Relaxed structures: WTeS on WTe2

In the stack, the two sheets are strained by up to about 3% to share a cell.

The stack (S13Te37W25), relaxed in r2SCAN+rVV10:
75
Lattice="12.1742 0 0 6.0871 10.5431 0 0 0 24.588" pbc="T T F"
Te 2.029 0 6.989
Te 8.116 0 6.989
Te 5.072 1.757 6.989
Te 11.16 1.757 6.989
Te 2.029 3.514 6.989
Te 8.116 3.514 6.989
Te 5.073 5.272 6.989
Te 11.16 5.272 6.989
Te 8.116 7.029 6.989
Te 14.203 7.029 6.989
Te 5.072 8.786 6.989
Te 11.16 8.786 6.989
W -0.001 0 8.797
W 6.087 0.001 8.798
W 3.044 1.759 8.798
W 9.129 1.757 8.799
W 6.088 3.514 8.799
W 12.173 3.515 8.799
W 3.044 5.272 8.799
W 9.132 5.271 8.798
W 6.088 7.027 8.798
W 12.175 7.029 8.8
W 9.132 8.786 8.798
W 15.217 8.785 8.799
Te 2.028 0.003 10.604
Te 5.073 1.76 10.612
Te 11.155 1.755 10.608
Te 8.116 3.514 10.613
Te 14.201 3.516 10.611
Te 5.075 5.269 10.612
Te 11.159 5.272 10.613
Te 8.121 7.029 10.607
Te 14.204 7.027 10.613
Te 5.073 8.782 10.605
Te 11.162 8.79 10.611
Te 14.202 10.542 10.612
S 5.463 0.436 14.224
S 8.74 1.253 14.224
S 12.02 2.065 14.229
S 3.122 2.873 14.225
S 6.396 3.684 14.221
S 9.675 4.496 14.223
S 12.954 5.308 14.222
S 4.051 6.12 14.225
S 7.328 6.928 14.23
S 10.612 7.735 14.226
S 13.888 8.552 14.223
S 17.165 9.365 14.232
S 8.271 10.169 14.235
W 0.31 0.17 15.694
W 3.589 0.981 15.693
W 6.865 1.792 15.692
W 10.143 2.604 15.693
W 13.422 3.415 15.693
W 4.525 4.225 15.692
W 7.801 5.035 15.693
W 11.079 5.845 15.694
W 14.356 6.659 15.694
W 5.459 7.47 15.694
W 8.738 8.279 15.694
W 12.016 9.09 15.693
W 15.293 9.904 15.694
Te 5.46 0.44 17.577
Te 8.738 1.251 17.577
Te 12.016 2.062 17.578
Te 3.119 2.873 17.577
Te 6.397 3.684 17.577
Te 9.675 4.495 17.577
Te 12.952 5.306 17.578
Te 4.056 6.117 17.578
Te 7.334 6.928 17.578
Te 10.611 7.74 17.578
Te 13.889 8.551 17.577
Te 17.167 9.361 17.578
Te 8.27 10.173 17.578
